Relaxed point defects in MgCdSn2As4 (I-4)

Each is one defect in a periodic cell, named by the atoms that it adds and removes. Nearby atoms may have rearranged, and its site needn't be the most stable one. Unless it was free, the lattice is the bulk crystal's, which may come from another functional.

Cu in place of one Cd atom (As64Cd15CuMg16Sn32, charge -1), relaxed in r2SCAN+rVV10:
128
Lattice="0 -12.1871 -11.9087 -12.1871 0 -11.9087 12.1871 0 -11.9087" pbc="T T T"
Sn 2.991 -12.124 -32.73
As 1.398 -10.538 -31.378
Sn 0.033 -12.139 -29.814
Mg 2.996 -9.175 -29.827
As -1.518 -10.646 -28.312
As 4.566 -10.638 -28.316
As 1.518 -7.643 -28.314
Cd -9.147 -12.182 -26.778
Cd -3.043 -12.185 -26.793
Sn -0.001 -9.143 -26.814
Sn 6.095 -9.15 -26.796
Cd 3.037 -6.102 -26.795
As -4.594 -10.652 -25.287
As 1.499 -10.651 -25.291
As 7.608 -10.649 -25.273
As -1.499 -7.633 -25.29
As 4.592 -7.632 -25.288
As 1.502 -4.554 -25.286
Mg -6.102 -12.183 -23.816
Mg 12.158 -12.139 -23.768
Sn 9.194 -9.176 -23.776
Sn -3.047 -9.14 -23.821
Sn 3.048 -9.146 -23.82
Mg 0 -6.095 -23.823
Sn 3.039 -3.041 -23.805
As -7.65 -10.686 -22.362
As -1.534 -10.688 -22.35
As 7.649 -7.602 -22.361
As 4.567 -10.686 -22.347
As -4.566 -7.601 -22.346
As 1.535 -7.598 -22.348
As -1.529 -4.59 -22.345
As 4.565 -4.594 -22.348
As 1.528 -1.489 -22.344
As 10.785 -10.552 -22.208
Sn 9.202 -12.142 -20.857
Cd -6.121 -9.148 -20.84
Cd -0.001 -9.142 -20.833
Cd 6.118 -9.138 -20.839
Sn 9.194 -6.161 -20.824
Sn -3.049 -6.094 -20.846
Sn 3.051 -6.096 -20.84
Cd -0.004 -3.03 -20.825
Cd 6.092 -3.049 -20.818
As 10.79 -7.747 -19.472
As -4.558 -10.677 -19.335
As 1.546 -10.68 -19.33
As 7.656 -10.677 -19.33
As -7.658 -7.607 -19.333
As -1.546 -7.603 -19.33
As 4.558 -7.607 -19.333
As -4.552 -4.587 -19.332
As 1.546 -4.584 -19.332
As 7.663 -4.614 -19.349
As -1.544 -1.495 -19.314
As 4.524 -1.484 -19.347
Sn 6.104 -12.182 -17.871
Mg -3.05 -9.145 -17.867
Mg 3.053 -9.142 -17.867
Mg 9.196 -9.114 -17.919
Sn -6.105 -6.104 -17.872
Sn 0.005 -6.097 -17.859
Sn 6.107 -6.094 -17.864
Sn 12.156 -6.148 -17.906
Mg 9.137 -3.06 -17.872
Mg -3.043 -3.047 -17.87
Mg 3.054 -3.041 -17.869
Sn 6.084 -0.005 -17.864
As -1.517 -10.643 -16.389
As 4.583 -10.648 -16.392
As -4.583 -7.639 -16.395
As 1.518 -7.644 -16.39
As 7.625 -7.649 -16.41
As -7.61 -4.553 -16.395
As -1.515 -4.554 -16.39
As 4.584 -4.552 -16.397
As 10.674 -4.565 -16.408
As -4.58 -1.548 -16.395
As 1.515 -1.534 -16.408
As 7.609 -1.547 -16.399
Sn -0.001 -9.142 -14.876
Sn 6.092 -9.133 -14.888
Cd -3.044 -6.103 -14.87
Cd 3.049 -6.091 -14.873
Cd 9.137 -6.092 -14.884
Sn 12.18 -3.052 -14.893
Sn -6.096 -3.049 -14.889
Sn 0.006 -3.045 -14.893
Sn 6.095 -3.048 -14.889
Cd 3.05 -0.005 -14.882
Cd 9.138 -0.006 -14.871
As 1.497 -10.653 -13.366
As -1.498 -7.63 -13.366
As 4.58 -7.634 -13.365
As -4.593 -4.556 -13.376
As 1.493 -4.568 -13.364
As 7.596 -4.554 -13.372
As -7.598 -1.541 -13.375
As -1.504 -1.543 -13.378
As 4.595 -1.541 -13.372
As 10.697 -1.527 -13.363
Sn 2.995 -9.108 -11.867
Mg -6.084 -6.104 -11.908
Mg 0.034 -6.146 -11.862
Mg 6.086 -6.093 -11.912
Sn -3.04 -3.058 -11.898
Sn 3.049 -3.057 -11.907
Sn 9.143 -3.039 -11.906
Mg 0.002 -0.005 -11.915
Mg 6.108 -0.006 -11.909
As -1.529 -4.611 -10.44
As 4.537 -4.615 -10.43
As -4.565 -1.506 -10.439
As 1.531 -1.51 -10.437
As 7.655 -1.483 -10.426
As 1.403 -7.733 -10.3
Sn 2.986 -6.141 -8.953
Cu -0.002 -9.141 -8.934
Cd 0.001 -3.07 -8.919
Cd 6.093 -3.048 -8.938
Sn -3.053 -0.001 -8.933
Sn 3.047 -0.003 -8.938
As 1.543 -4.603 -7.409
As -1.546 -1.513 -7.426
As 4.55 -1.51 -7.424
Mg 3.042 -3.055 -5.964
Sn -0.004 -0.002 -5.951
As 1.516 -1.546 -4.484

Cu in place of one Cd atom (As64Cd15CuMg16Sn32, charge +1), relaxed in r2SCAN+rVV10:
128
Lattice="0 -12.1871 -11.9087 -12.1871 0 -11.9087 12.1871 0 -11.9087" pbc="T T T"
Sn -2.981 -12.13 -32.737
Sn 3 -12.131 -32.736
As 1.381 -10.549 -31.405
Sn 0.032 -12.142 -29.79
Mg 2.998 -9.178 -29.837
Sn -0.027 -6.145 -29.79
As -1.515 -10.633 -28.318
As 4.57 -10.634 -28.329
As 1.519 -7.657 -28.321
Sn 0 -9.142 -26.791
As -4.586 -10.651 -25.303
As 1.51 -10.659 -25.297
As 7.625 -10.656 -25.289
As -1.509 -7.623 -25.297
As 4.586 -7.632 -25.302
As 1.508 -4.555 -25.3
Sn -3.047 -9.138 -23.823
Sn 3.049 -9.145 -23.822
Mg 0.003 -6.093 -23.832
As -7.646 -10.692 -22.379
As -1.534 -10.689 -22.364
As 4.566 -10.69 -22.36
As -4.564 -7.594 -22.36
As 1.536 -7.595 -22.361
As 7.649 -7.596 -22.375
As -1.531 -4.591 -22.359
As 4.565 -4.597 -22.364
As 1.53 -1.487 -22.359
As 10.797 -10.555 -22.243
Cd -6.113 -9.15 -20.863
Cd 6.113 -9.135 -20.859
Cd -0.001 -9.142 -20.849
Sn 9.188 -6.154 -20.825
Sn -3.047 -6.093 -20.848
Sn 3.05 -6.095 -20.847
Cd 0.003 -3.039 -20.845
Cd 6.094 -3.049 -20.839
As 10.807 -7.737 -19.496
As -4.562 -10.675 -19.353
As 4.563 -7.607 -19.351
As -4.562 -4.58 -19.354
As 7.654 -4.611 -19.361
As 4.535 -1.485 -19.362
As 1.541 -10.677 -19.345
As 7.643 -10.663 -19.338
As -7.642 -7.619 -19.344
As -1.541 -7.605 -19.346
As 1.542 -4.582 -19.347
As -1.517 -1.495 -19.331
Sn 6.101 -12.185 -17.867
Mg -3.05 -9.146 -17.886
Mg 3.053 -9.14 -17.884
Mg 9.196 -9.107 -17.923
Sn -6.101 -6.099 -17.87
Sn 0.005 -6.096 -17.871
Sn 6.103 -6.095 -17.871
Mg -3.039 -3.046 -17.887
Mg 3.053 -3.037 -17.889
As -1.513 -10.638 -16.409
As 4.582 -10.642 -16.407
As -4.581 -7.643 -16.411
As 1.515 -7.647 -16.41
As 7.62 -7.649 -16.42
As 10.672 -4.557 -16.414
As -7.611 -4.546 -16.413
As -1.511 -4.547 -16.411
As 4.583 -4.544 -16.416
As -4.576 -1.553 -16.413
As 7.608 -1.553 -16.419
As 1.519 -1.543 -16.413
Sn -6.087 -9.146 -14.886
Sn 0 -9.141 -14.885
Sn 6.088 -9.135 -14.886
Cd -9.143 -6.095 -14.895
Cd -3.046 -6.096 -14.895
Cd 3.047 -6.089 -14.903
Cd 9.137 -6.093 -14.897
Sn 0.002 -3.051 -14.889
Sn -6.094 -3.049 -14.888
Sn 6.094 -3.046 -14.895
Cd -3.045 -0.003 -14.894
Cd 3.051 -0.002 -14.898
As 1.507 -10.66 -13.394
As -1.506 -7.622 -13.395
As 4.564 -7.626 -13.38
As -4.584 -4.56 -13.394
As 1.508 -4.574 -13.381
As 7.603 -4.55 -13.387
As -7.605 -1.538 -13.394
As -1.508 -1.542 -13.39
As 4.587 -1.541 -13.386
As 10.681 -1.52 -13.381
Mg -0.012 -12.147 -11.886
Sn -2.991 -9.16 -11.88
Sn 2.995 -9.123 -11.881
Mg -6.086 -6.1 -11.924
Mg 0.016 -6.137 -11.888
Mg 6.092 -6.096 -11.93
Sn -3.043 -3.059 -11.903
Sn 3.046 -3.057 -11.909
Sn -9.144 -3.04 -11.903
Sn 9.145 -3.037 -11.907
Mg -6.097 -0.001 -11.926
Mg 0 -0.006 -11.923
Mg 6.102 0.001 -11.926
As -1.529 -4.613 -10.452
As -4.563 -1.503 -10.455
As 4.527 -4.637 -10.444
As 1.533 -1.506 -10.449
As 7.666 -1.458 -10.44
As 1.392 -7.729 -10.336
Cu 0.002 -9.136 -8.959
Cd 6.094 -3.046 -8.962
Sn 2.983 -6.151 -8.925
Cd -0.004 -3.059 -8.938
Sn -3.05 0 -8.94
Sn 3.047 -0.002 -8.938
As 1.517 -4.603 -7.425
As -1.542 -1.513 -7.44
As 4.561 -1.515 -7.445
Mg -3.048 -3.061 -5.981
Mg 3.041 -3.054 -5.981
Sn -6.101 -0.001 -5.964
Sn -0.003 -0.001 -5.962
As 1.513 -1.552 -4.505
Sn -0.002 -3.045 -2.981
Cd -3.048 -0.006 -2.995
Cd 3.043 -0.001 -2.986

Cu in place of one Cd atom (As64Cd15CuMg16Sn32, atomic moments summing to 0.6 μB), relaxed in r2SCAN+rVV10:
128
Lattice="0 -12.1871 -11.9087 -12.1871 0 -11.9087 12.1871 0 -11.9087" pbc="T T T"
Sn -2.981 -12.13 -32.739
Sn 2.998 -12.129 -32.732
As 1.386 -10.549 -31.389
Sn 0.032 -12.141 -29.789
Mg 2.997 -9.177 -29.828
As -1.518 -10.637 -28.309
As 4.57 -10.636 -28.319
As 1.52 -7.65 -28.313
Sn -0.001 -9.14 -26.797
Cd 3.042 -6.095 -26.794
As 1.504 -10.654 -25.291
As 7.62 -10.651 -25.278
As -4.592 -10.65 -25.292
As -1.504 -7.626 -25.289
As 4.59 -7.631 -25.293
As 1.504 -4.553 -25.29
Mg -6.098 -12.186 -23.824
Mg 12.174 -12.146 -23.785
Sn -3.047 -9.139 -23.82
Sn 3.048 -9.144 -23.819
Mg 0.002 -6.092 -23.824
Sn 3.043 -3.04 -23.808
As -7.647 -10.689 -22.367
As -1.533 -10.687 -22.355
As 4.566 -10.686 -22.352
As -4.564 -7.598 -22.351
As 1.535 -7.597 -22.353
As 7.648 -7.596 -22.365
As 4.566 -4.594 -22.354
As -1.529 -4.589 -22.348
As 1.531 -1.489 -22.348
As 10.796 -10.554 -22.23
Cd -6.114 -9.149 -20.849
Cd -0.001 -9.141 -20.839
Cd 6.113 -9.134 -20.848
Sn 9.192 -6.154 -20.825
Sn -3.048 -6.093 -20.846
Sn 3.05 -6.095 -20.845
Cd 0.002 -3.035 -20.832
Cd 6.094 -3.048 -20.827
As 10.798 -7.738 -19.482
As 7.66 -4.611 -19.353
As 4.531 -1.483 -19.352
As -4.558 -10.676 -19.342
As 1.544 -10.678 -19.336
As 7.647 -10.665 -19.329
As -7.649 -7.615 -19.335
As -1.544 -7.603 -19.337
As 4.559 -7.605 -19.341
As -4.558 -4.583 -19.342
As 1.547 -4.583 -19.337
As -1.526 -1.493 -19.319
Sn 6.101 -12.184 -17.866
Mg -3.049 -9.144 -17.876
Mg 3.054 -9.14 -17.875
Mg 9.196 -9.108 -17.917
Sn -6.104 -6.099 -17.867
Sn 0.005 -6.095 -17.865
Sn 6.106 -6.095 -17.868
Sn 12.159 -6.146 -17.884
Mg -3.041 -3.046 -17.877
Mg 3.054 -3.038 -17.879
Sn 6.087 -0.001 -17.868
As -1.515 -10.64 -16.4
As 4.581 -10.644 -16.398
As -4.581 -7.64 -16.402
As 1.517 -7.644 -16.4
As 7.622 -7.648 -16.411
As 10.67 -4.56 -16.406
As -7.611 -4.548 -16.402
As -1.513 -4.55 -16.401
As 4.585 -4.547 -16.406
As -4.577 -1.55 -16.402
As 1.521 -1.538 -16.404
As 7.609 -1.549 -16.408
Sn -6.088 -9.146 -14.885
Sn 0 -9.141 -14.883
Sn 6.09 -9.134 -14.887
Cd -3.047 -6.096 -14.883
Cd 3.05 -6.09 -14.889
Cd 9.135 -6.092 -14.886
Sn -6.095 -3.048 -14.887
Sn 0.003 -3.048 -14.89
Sn 6.095 -3.046 -14.892
Cd -3.046 -0.001 -14.884
Cd 3.053 -0.001 -14.885
Cd 9.139 -0.004 -14.889
As 1.503 -10.656 -13.383
As -1.502 -7.623 -13.384
As 4.572 -7.629 -13.37
As -4.589 -4.557 -13.383
As 1.504 -4.568 -13.374
As 7.599 -4.55 -13.375
As -7.6 -1.539 -13.382
As -1.505 -1.541 -13.381
As 4.594 -1.54 -13.375
As 10.687 -1.523 -13.371
Sn -2.992 -9.159 -11.873
Sn 2.998 -9.12 -11.875
Mg -6.085 -6.1 -11.915
Mg 0.022 -6.135 -11.881
Mg 6.09 -6.095 -11.918
Sn -3.042 -3.057 -11.901
Sn 3.047 -3.055 -11.905
Sn 9.145 -3.037 -11.903
Mg 0.001 -0.004 -11.917
Mg 6.105 0.001 -11.915
As -1.528 -4.61 -10.445
As 4.527 -4.63 -10.434
As -4.564 -1.504 -10.445
As 1.531 -1.507 -10.44
As 7.665 -1.464 -10.429
As 1.392 -7.73 -10.327
Cu 0.003 -9.141 -8.945
Sn 2.98 -6.15 -8.93
Cd -0.004 -3.061 -8.927
Cd 6.093 -3.046 -8.947
Sn -3.051 0 -8.938
Sn 3.047 -0.001 -8.938
As 1.525 -4.604 -7.415
As -1.545 -1.512 -7.431
As 4.555 -1.512 -7.433
Mg -3.049 -3.059 -5.971
Mg 3.041 -3.054 -5.972
Sn -0.003 -0.001 -5.957
As 1.514 -1.548 -4.495
Sn -0.003 -3.047 -2.982
Cd 3.043 0 -2.973
